Relaxed crystal structures

NaIn2Cl3 (I4/mmm), relaxed in r2SCAN+rVV10:
{"group": "I4/mmm", "cell": {"a": 4.227, "c": 18.95}, "sites": [["Na", "2a", 0, 0, 0], ["In", "4e", 0, 0, 0.3358], ["Cl", "2b", 0, 0, 0.5], ["Cl", "4e", 0, 0, 0.1373]]}
